Relaxed point defects in Hg4CdSe5 (I-4m2)

Each is one defect in a periodic cell, named by the atoms that it adds and removes. Nearby atoms may have rearranged, and its site needn't be the most stable one. Unless it was free, the lattice is the bulk crystal's, which may come from another functional.

One Se vacancy (Cd5Hg20Se24), relaxed in r2SCAN+rVV10:
49
Lattice="8.6807 4.3404 0 4.3404 -8.6807 0 19.5316 -10.8509 -15.3294" pbc="T T T"
Cd 23.831 -15.143 -15.32
Cd 28.218 -15.142 -15.318
Cd 28.219 -10.888 -15.313
Cd 23.871 -10.808 -15.311
Se 23.986 -17.371 -13.843
Se 19.496 -13.042 -13.785
Se 23.882 -12.987 -13.78
Se 23.922 -8.649 -13.784
Se 28.283 -13.022 -13.734
Hg 21.704 -13.082 -12.273
Hg 17.595 -8.913 -12.276
Hg 26.108 -13.103 -12.24
Hg 21.82 -8.715 -12.198
Hg 26.074 -8.696 -12.138
Se 17.108 -6.623 -10.777
Se 21.679 -10.897 -10.656
Se 25.924 -10.909 -10.659
Se 21.35 -6.556 -10.672
Se 17.131 -10.865 -10.6
Hg 19.383 -11.247 -9.389
Hg 18.893 -5.902 -9.177
Hg 14.584 -10.393 -9.087
Hg 23.775 -10.869 -8.95
Hg 14.893 -6.562 -8.946
Se 15.232 -12.861 -7.759
Se 15.601 -8.67 -7.52
Se 15.294 -4.35 -7.515
Hg 19.311 -8.73 -7.421
Se 19.724 -4.325 -7.409
Hg 13.036 -4.16 -6.032
Hg 13.567 -8.767 -5.891
Hg 9.147 -4.353 -5.884
Hg 17.529 -4.369 -5.743
Se 17.359 -6.796 -4.845
Se 12.986 -1.86 -4.784
Se 13.001 -6.469 -4.632
Se 8.573 -6.466 -4.455
Se 8.612 -2.194 -4.466
Hg 15.301 -6.537 -3.21
Hg 10.979 -2.185 -3.108
Hg 6.125 -6.588 -2.997
Hg 10.859 -6.552 -3.033
Hg 6.185 -2.237 -3.034
Se 6.532 -8.745 -1.542
Se 6.498 -4.377 -1.473
Se 10.866 -4.335 -1.513
Se 6.506 -0.058 -1.51
Se 10.835 0.014 -1.529
Cd 8.7 4.295 -0.01

As in place of one Se atom (AsCd5Hg20Se24, charge +1), loosely relaxed in r2SCAN+rVV10:
50
Lattice="8.6807 4.3404 0 4.3404 -8.6807 0 2.1702 2.1702 -15.3294" pbc="T T T"
Cd 10.843 -2.254 -15.275
Cd 6.454 2.161 -15.304
Se 6.486 -0.092 -13.872
Se 10.691 4.298 -13.919
Se 6.634 -4.415 -13.797
Se 10.905 -0.076 -13.759
Se 10.785 -4.387 -13.726
Hg 4.193 -0.161 -12.504
Hg 8.658 0.388 -12.519
Hg 13.201 -0.28 -12.307
Hg 8.638 4.341 -12.187
Hg 8.748 -4.163 -12.006
Se 4.088 -2.283 -10.903
Se 4.475 1.988 -10.925
Se 13.02 -2.234 -10.578
Se 8.64 2.132 -10.633
As 8.171 -2.565 -10.105
Hg 10.611 -2.346 -9.439
Hg 5.827 -1.288 -9.366
Hg 6.752 -6.418 -9.323
Hg 6.369 2.317 -9.142
Hg 10.8 2.331 -9.06
Se 7.071 -3.935 -8.349
Se 10.961 -0.028 -7.844
Se 2.212 0.179 -7.65
Se 11.147 -4.29 -7.62
Se 6.518 0.204 -7.456
Hg 8.841 -4.419 -6.368
Hg 8.909 -0.114 -6.199
Hg 4.263 0.007 -5.993
Hg 3.928 -4.275 -5.879
Hg 8.864 4.229 -5.914
Se 8.676 -2.265 -4.69
Se 4.386 -6.498 -4.571
Se 4.325 2.282 -4.626
Se 4.392 -2.146 -4.494
Se 8.742 2.023 -4.546
Hg 10.798 -2.25 -3.113
Hg 6.504 2.185 -3.09
Hg 6.554 -6.407 -3.017
Hg 6.654 -2.142 -3.001
Hg 2.187 -2.201 -2.919
Se 10.815 -4.357 -1.503
Se 6.518 -4.296 -1.456
Se 10.838 -0.096 -1.503
Se 2.162 0.042 -1.537
Se 6.46 0.024 -1.5
Cd 4.323 -4.473 -0.01
Cd 13.008 -4.343 -0.042
Cd 8.655 -0.1 -0.022

As in place of one Se atom (AsCd5Hg20Se24, charge +3), relaxed in r2SCAN+rVV10:
50
Lattice="8.6807 4.3404 0 4.3404 -8.6807 0 2.1702 2.1702 -15.3294" pbc="T T T"
Cd 10.844 -2.151 -15.258
Cd 10.848 2.149 -15.327
Cd 6.455 2.2 -15.258
Cd 10.808 6.456 -15.29
Se 6.431 -4.349 -13.874
Se 6.476 0.001 -13.82
Se 10.955 0.019 -13.766
Se 10.883 4.287 -13.801
Se 10.942 -4.312 -13.749
Hg 8.653 -4.381 -12.461
Hg 8.7 0.132 -12.408
Hg 4.355 -0.265 -12.255
Hg 8.787 4.515 -12.211
Hg 13.077 -0.01 -12.15
Se 8.64 -2.142 -10.987
Se 4.13 2.098 -10.961
Se 8.724 2.232 -10.78
Se 4.537 -2.242 -10.532
Se 13.244 -2.127 -10.528
Hg 6.379 2.198 -9.692
Hg 10.848 -2.358 -9.626
Hg 10.897 1.98 -9.293
Hg 6.817 -2.109 -9.014
Hg 6.783 -6.408 -8.836
Se 10.072 -4.365 -7.92
As 7.728 -4.249 -7.82
Se 10.888 -0.209 -7.805
Se 2 -0.1 -7.779
Se 6.497 0.197 -7.816
Hg 4.29 -0.191 -6.491
Hg 8.718 0.196 -6.409
Hg 3.853 -4.166 -5.866
Hg 9.016 4.299 -5.758
Hg 8.473 -4.324 -5.094
Se 4.345 -6.433 -4.6
Se 4.356 -2.035 -4.563
Se 4.216 1.911 -4.602
Se 8.635 -1.897 -4.549
Se 8.594 2.083 -4.544
Hg 2.136 -2.159 -2.998
Hg 10.87 -2.217 -3
Hg 6.352 2.15 -2.996
Hg 6.453 -6.518 -2.896
Hg 6.515 -2.129 -2.91
Se 10.812 -4.369 -1.514
Se 6.514 -4.319 -1.468
Se 2.131 -0.021 -1.457
Se 10.83 -0.004 -1.54
Se 6.459 0.028 -1.43
Cd 4.302 -4.328 -0.005

As in place of one Se atom (AsCd5Hg20Se24, charge +2, atomic moments summing to 0.7 μB), loosely relaxed in r2SCAN+rVV10:
50
Lattice="8.6807 4.3404 0 4.3404 -8.6807 0 2.1702 2.1702 -15.3294" pbc="T T T"
Se 6.536 -0.042 -13.904
Se 10.793 4.287 -13.913
Se 6.601 -4.381 -13.753
Se 10.822 -4.344 -13.778
Se 10.923 -0.033 -13.831
Hg 4.321 -0.103 -12.5
Hg 8.716 0.355 -12.539
Hg 13.129 -0.22 -12.287
Hg 8.703 4.238 -12.299
Hg 8.77 -4.526 -12.154
Se 4.086 -2.266 -10.901
Se 4.297 1.901 -10.757
Se 12.944 -2.307 -10.717
Se 8.575 2.115 -10.659
Se 8.387 -2.732 -10.119
Hg 6.437 -6.206 -9.245
Hg 6.337 2.221 -9.18
Hg 10.91 -2.46 -9.068
Hg 10.728 2.378 -9.138
Hg 5.643 -1.601 -9.038
As 7.107 -3.867 -8.425
Se 10.863 -0.005 -7.88
Se 2.226 0.218 -7.721
Se 10.999 -4.505 -7.453
Se 6.551 0.127 -7.459
Hg 8.548 -4.127 -6.309
Hg 8.888 -0.098 -6.088
Hg 3.903 -4.258 -5.959
Hg 4.259 0.141 -5.998
Hg 8.924 4.261 -5.989
Se 4.434 -6.464 -4.652
Se 4.334 2.395 -4.675
Se 4.415 -2.109 -4.609
Se 8.785 2.09 -4.555
Se 8.761 -2.191 -4.525
Hg 6.519 2.222 -3.158
Hg 6.602 -6.439 -3.059
Hg 2.266 -2.174 -2.961
Hg 10.987 -2.245 -3.034
Hg 6.587 -2.129 -2.994
Se 2.144 0.054 -1.552
Se 10.846 -4.371 -1.494
Se 6.504 -4.309 -1.503
Se 10.894 -0.047 -1.516
Se 6.462 0.074 -1.549
Cd 8.672 -0.058 -0.105
Cd 4.338 -8.664 -0.004
Cd 4.359 -4.448 0.001
Cd 8.657 -4.375 -0.008
Cd 4.29 0.036 -0.032

As in place of one Se atom (AsCd10Hg40Se49, charge -1), relaxed in r2SCAN+rVV10:
100
Lattice="13.0211 -4.3404 0 -4.3404 -13.0211 0 2.1702 2.1702 -15.3294" pbc="T T T"
Cd 6.512 -10.854 -15.304
Cd 10.867 -10.863 -15.326
Cd -2.159 -10.83 -15.316
Cd 2.168 -10.838 -15.323
Cd 6.508 -6.489 -15.315
Cd 6.535 -2.167 -15.321
Cd 10.85 -2.161 -15.306
Se 6.514 -13.019 -13.8
Se 10.85 -13.016 -13.8
Se 2.163 -8.672 -13.818
Se 6.492 -8.666 -13.827
Se 10.846 -8.674 -13.84
Se 2.187 -4.331 -13.847
Se 6.51 -4.326 -13.809
Se 10.828 -4.35 -13.833
Se 2.172 -0.002 -13.838
Se 6.529 0.005 -13.829
Hg 4.339 -13.012 -12.254
Hg 4.326 -8.691 -12.262
Hg 8.666 -8.66 -12.297
Hg 4.331 -4.355 -12.265
Hg 13.007 -4.363 -12.307
Hg 0.009 -4.326 -12.312
Hg 8.676 -4.334 -12.253
Hg 4.35 -0.031 -12.301
Hg 8.677 -13.02 -12.222
Hg 0.003 -8.695 -12.228
Se 8.693 -15.23 -10.758
Se -0.011 -10.897 -10.754
Se 8.701 -10.813 -10.75
Se -0.003 -6.48 -10.764
Se 13.025 -6.515 -10.752
Se 4.344 -10.848 -10.718
Se 4.344 -6.516 -10.73
Se 8.686 -6.505 -10.734
Se 4.336 -2.183 -10.74
Se 8.68 -2.164 -10.726
Hg 6.543 -10.89 -9.203
Hg 2.142 -10.816 -9.203
Hg 2.145 -6.574 -9.208
Hg 6.512 -6.519 -9.185
Hg 10.862 -6.447 -9.191
Hg 2.165 -2.23 -9.186
Hg 6.504 -2.16 -9.19
Hg 10.88 -2.107 -9.209
Hg 10.864 -10.945 -9.129
Hg -2.174 -10.739 -9.125
Se 2.122 -13.01 -7.667
As -2.159 -8.673 -7.664
Se 6.566 -8.692 -7.667
Se 10.871 -8.648 -7.703
Se 2.158 -4.387 -7.659
Se 6.513 -4.338 -7.661
Se 10.869 -4.291 -7.659
Se 2.159 -0.024 -7.709
Se 6.484 -13.01 -7.616
Se 2.209 -8.692 -7.618
Hg 8.797 -13.036 -6.203
Hg -0.096 -8.666 -6.194
Hg -0.064 -12.993 -6.114
Hg 4.277 -13.021 -6.133
Hg 4.413 -8.686 -6.129
Hg 8.748 -8.714 -6.112
Hg -0.032 -4.364 -6.106
Hg 4.328 -4.338 -6.135
Hg 8.697 -4.339 -6.135
Hg 13.06 -4.313 -6.112
Se 8.633 -15.178 -4.564
Se 4.34 -10.853 -4.579
Se 8.644 -10.867 -4.572
Se 0.026 -10.835 -4.575
Se 0.046 -6.518 -4.562
Se 4.36 -6.509 -4.589
Se 8.695 -6.51 -4.599
Se 0.002 -2.165 -4.595
Se 4.328 -2.167 -4.596
Se 8.662 -2.17 -4.585
Hg -2.178 -10.857 -3.094
Hg 10.847 -10.858 -3.101
Hg 6.531 -6.504 -3.061
Hg 10.857 -6.512 -3.052
Hg 6.488 -2.175 -3.055
Hg 6.471 -15.211 -3.018
Hg 2.179 -10.869 -3.027
Hg 6.49 -10.849 -3.017
Hg 2.208 -6.501 -3.022
Hg 2.16 -2.16 -3.048
Se -2.168 -13.011 -1.506
Se 2.177 -13.038 -1.489
Se 6.506 -13.027 -1.485
Se -2.17 -8.682 -1.522
Se 2.177 -8.683 -1.498
Se 6.501 -8.664 -1.499
Se 10.856 -8.69 -1.521
Se 10.849 -4.357 -1.481
Se 2.197 -4.324 -1.496
Se 6.526 -4.341 -1.505
Cd -0.009 -8.682 -0.01
Cd 8.687 -8.681 -0.02
Cd 0.006 -4.332 -0.022

As in place of one Se atom (AsCd10Hg40Se49, atomic moments summing to 0.7 μB), relaxed in r2SCAN+rVV10:
100
Lattice="13.0211 -4.3404 0 -4.3404 -13.0211 0 2.1702 2.1702 -15.3294" pbc="T T T"
Cd 6.534 -10.874 -15.326
Cd 6.53 -2.183 -15.328
Cd 10.866 -2.184 -15.326
Se 10.852 -4.372 -13.851
Se 6.537 -13.04 -13.819
Se 10.865 -13.04 -13.812
Se 2.175 -8.695 -13.825
Se 6.517 -8.694 -13.836
Se 10.861 -8.703 -13.846
Se 2.19 -4.356 -13.848
Se 6.525 -4.358 -13.833
Se 2.185 -0.019 -13.842
Se 6.529 -0.011 -13.827
Hg 4.361 -13.037 -12.281
Hg 0.016 -8.704 -12.252
Hg 4.348 -8.704 -12.283
Hg 8.689 -8.708 -12.291
Hg 0.015 -4.362 -12.308
Hg 4.35 -4.37 -12.289
Hg 8.694 -4.36 -12.284
Hg 13.022 -4.382 -12.309
Hg 4.351 -0.021 -12.29
Hg 8.696 -13.031 -12.237
Se 8.7 -15.241 -10.772
Se 0.001 -6.512 -10.756
Se 8.698 -6.528 -10.754
Se 13.036 -6.537 -10.762
Se 4.351 -2.197 -10.756
Se -0.008 -10.885 -10.743
Se 4.356 -10.869 -10.742
Se 8.731 -10.851 -10.739
Se 4.355 -6.534 -10.745
Se 8.692 -2.188 -10.75
Hg 6.558 -10.896 -9.225
Hg 2.168 -10.847 -9.22
Hg 2.163 -6.573 -9.217
Hg 6.529 -6.541 -9.201
Hg 10.868 -6.502 -9.205
Hg 2.177 -2.241 -9.208
Hg 6.52 -2.183 -9.208
Hg 10.883 -2.159 -9.225
Hg 10.896 -10.982 -9.1
Hg -2.188 -10.807 -9.139
Se 2.152 -13.031 -7.678
Se 6.499 -13.037 -7.655
As -2.17 -8.728 -7.682
Se 6.558 -8.715 -7.675
Se 10.877 -8.686 -7.7
Se 2.173 -4.398 -7.666
Se 6.526 -4.36 -7.673
Se 10.882 -4.331 -7.672
Se 2.182 -0.054 -7.7
Se 2.203 -8.71 -7.644
Hg 8.763 -13.086 -6.223
Hg -0.102 -8.701 -6.235
Hg -0.027 -13.015 -6.119
Hg 4.309 -13.047 -6.132
Hg 4.389 -8.702 -6.136
Hg 8.736 -8.732 -6.126
Hg -0.013 -4.39 -6.116
Hg 4.345 -4.364 -6.134
Hg 8.707 -4.372 -6.141
Hg 13.062 -4.352 -6.125
Se 8.678 -15.209 -4.586
Se 4.359 -10.876 -4.589
Se 8.693 -10.911 -4.617
Se 0.04 -10.849 -4.596
Se 0.045 -6.559 -4.594
Se 4.368 -6.533 -4.589
Se 8.702 -6.541 -4.602
Se 0.016 -2.195 -4.601
Se 4.35 -2.188 -4.601
Se 8.686 -2.198 -4.594
Hg -2.147 -10.877 -3.093
Hg 6.533 -10.886 -3.065
Hg 10.869 -10.88 -3.105
Hg 6.533 -6.53 -3.053
Hg 10.867 -6.537 -3.059
Hg 2.177 -2.186 -3.055
Hg 6.509 -2.193 -3.055
Hg 6.508 -15.225 -3.043
Hg 2.182 -10.881 -3.043
Hg 2.19 -6.527 -3.046
Se 2.192 -13.052 -1.5
Se -2.156 -13.033 -1.518
Se 6.533 -13.048 -1.509
Se -2.155 -8.705 -1.534
Se 2.188 -8.704 -1.508
Se 6.524 -8.711 -1.525
Se 10.869 -8.718 -1.533
Se 2.198 -4.352 -1.508
Se 6.53 -4.361 -1.509
Se 10.866 -4.373 -1.505
Cd 8.712 -13.057 -0.006
Cd -4.32 -13.026 0
Cd 0.008 -13.033 -0.005
Cd 0.002 -8.703 -0.016
Cd 4.358 -8.696 -0.01
Cd 8.698 -8.712 -0.026
Cd 0.013 -4.355 -0.023

One interstitial Ag atom (AgCd5Hg20Se25), relaxed in r2SCAN+rVV10 with the lattice free:
51
Lattice="8.7072 4.3531 -0.0007 -6.5318 2.177 15.4052 8.7111 -17.4154 -30.8097" pbc="T T T"
Hg 10.864 -15.245 -27.725
Hg 12.949 -13.088 -24.59
Se 13.062 -10.889 -23.1
Hg 10.864 -10.822 -21.615
Se 6.483 -13.211 -19.927
Hg 12.954 -8.704 -18.413
Se 8.683 -10.864 -16.912
Se 13.039 -6.519 -16.912
Cd 6.51 -10.893 -15.408
Cd 10.857 -10.885 -15.402
Cd 10.861 -6.53 -15.405
Se 6.517 -8.713 -13.913
Se 10.879 -8.709 -13.897
Hg 4.336 -8.774 -12.395
Hg 8.703 -8.667 -12.383
Se 4.46 -6.547 -10.874
Se 4.304 -10.888 -10.793
Se 8.682 -6.539 -10.795
Hg 2.335 -6.539 -9.429
Hg 2.13 -10.869 -9.242
Hg 6.556 -6.506 -9.182
Se 2.124 -8.682 -7.704
Se 6.553 -4.309 -7.69
Ag 8.683 -2.193 -7.697
Se 10.856 -0.051 -7.699
Hg 4.357 -4.351 -6.172
Hg 0.01 -8.922 -5.974
Se 4.318 -6.516 -4.614
Se 4.313 -2.195 -4.608
Se 8.673 -2.18 -4.637
Hg 2.136 -6.525 -3.086
Hg 6.494 -2.19 -3.092
Hg 2.18 -2.181 -3.019
Se 2.155 -4.368 -1.511
Se 2.152 -0.003 -1.488
Se 6.511 -0.037 -1.499
Cd -0.018 -4.354 -0.001
Cd 4.335 -0.008 0.005
Se -0.001 -2.177 1.503
Se 4.317 -2.181 1.514
Se 4.308 2.17 1.504
Hg 6.51 2.171 2.988
Hg 2.157 -2.182 3.086
Se 6.359 4.352 4.536
Se 2.138 -0.005 4.632
Hg -0.24 0.008 6.001
Se 0.04 2.161 7.686
Hg -2.134 2.101 9.192
Hg 2.194 2.376 9.406
Se 2.137 4.482 10.875
Hg -0.051 4.341 12.432

One interstitial H atom (Cd5HHg20Se25, charge +1), loosely relaxed in r2SCAN+rVV10:
51
Lattice="8.6807 4.3404 0 4.3404 -8.6807 0 2.1702 2.1702 -15.3294" pbc="T T T"
Cd 10.855 2.167 -15.326
Se 6.503 -4.345 -13.856
Se 10.832 -4.347 -13.84
Se 6.551 -0.005 -13.842
Se 10.861 -0.007 -13.831
Se 10.84 4.335 -13.817
Hg 4.376 -0.02 -12.368
Hg 8.647 -4.279 -12.336
Hg 8.708 0.019 -12.292
Hg 13.041 0.017 -12.327
Hg 8.643 4.338 -12.322
Se 4.285 -2.162 -10.774
Se 8.721 -2.159 -10.754
Se 12.979 -2.158 -10.765
Se 4.419 2.182 -10.82
Se 8.69 2.184 -10.753
Hg 2.218 1.576 -9.634
Hg 6.489 -2.059 -9.384
Hg 6.548 2.12 -9.2
Hg 10.826 2.149 -9.18
Hg 10.846 -2.171 -9.148
H 6.443 -5.233 -8.269
Se 10.841 -4.367 -7.692
Se 6.528 -0.016 -7.669
Se 2.159 -0.032 -7.607
Se 10.833 -0.002 -7.65
Se 6.513 -3.995 -7.432
Hg 4.389 -0.005 -6.13
Hg 8.67 -0.001 -6.088
Hg 8.605 4.344 -6.101
Hg 8.832 -4.394 -5.988
Hg 4.197 -4.325 -5.988
Se 4.337 -6.525 -4.567
Se 8.69 -2.163 -4.565
Se 8.678 2.175 -4.584
Se 4.323 -2.128 -4.542
Se 4.334 2.122 -4.546
Hg 6.492 -6.499 -3.012
Hg 6.516 -2.17 -3.034
Hg 10.848 -2.163 -3.01
Hg 2.141 -2.148 -3.015
Hg 6.525 2.162 -3.024
Se 6.516 -4.333 -1.503
Se 10.851 -4.344 -1.506
Se 2.167 0.01 -1.49
Se 6.522 -0.004 -1.5
Se 10.848 0.015 -1.502
Cd 4.339 -4.336 -0.02
Cd 8.686 -4.344 -0.005
Cd 4.35 -0.004 -0.014
Cd 8.675 4.316 -0.007

One interstitial H atom (Cd5HHg20Se25, charge -1), loosely relaxed in r2SCAN+rVV10:
51
Lattice="8.6807 4.3404 0 4.3404 -8.6807 0 2.1702 2.1702 -15.3294" pbc="T T T"
Cd 2.175 2.159 -15.308
Cd 6.483 2.16 -15.308
Cd 10.828 2.199 -15.314
Se 10.889 -4.26 -13.909
Se 6.541 -0.1 -13.926
Se 6.383 -4.365 -13.794
Se 10.804 0.024 -13.826
Se 10.754 4.35 -13.791
Hg 8.61 -4.137 -12.418
Hg 4.294 -0.242 -12.403
Hg 8.628 0.034 -12.236
H 6.382 2.113 -12.21
Hg 12.861 -0.147 -12.147
Hg 8.567 4.394 -12.138
Se 5.154 2.159 -11.337
Se 4.328 -2.221 -10.701
Se 8.629 -2.151 -10.699
Se 8.84 2.167 -10.675
Se 13.164 -2.198 -10.576
Hg 7.228 -6.388 -9.527
Hg 10.913 -2.248 -9.291
Hg 6.489 -2.158 -9.093
Hg 6.695 2.201 -9.036
Hg 10.957 2.217 -8.963
Se 6.383 -4.372 -7.684
Se 10.809 -0.075 -7.653
Se 2.009 0.161 -7.723
Se 10.768 -4.307 -7.584
Se 6.405 0.02 -7.583
Hg 8.493 -4.291 -6.156
Hg 4.083 -0.023 -6.163
Hg 4.322 -4.301 -6.112
Hg 8.658 -0.015 -6.144
Hg 8.671 4.209 -6.081
Se 4.296 -6.529 -4.621
Se 8.671 -2.167 -4.557
Se 4.311 2.176 -4.626
Se 4.3 -2.13 -4.546
Se 8.619 2.095 -4.497
Hg 6.471 -6.51 -3.128
Hg 6.493 -2.138 -3.051
Hg 10.865 -2.13 -3.05
Hg 2.145 -2.139 -3.027
Hg 6.398 2.179 -3.026
Se 6.525 -4.352 -1.551
Se 10.877 -4.313 -1.515
Se 2.154 0.042 -1.486
Se 6.483 0.008 -1.473
Se 10.829 0.018 -1.477
Cd 4.37 -4.441 -0.06
Cd 8.698 -4.268 -0.056
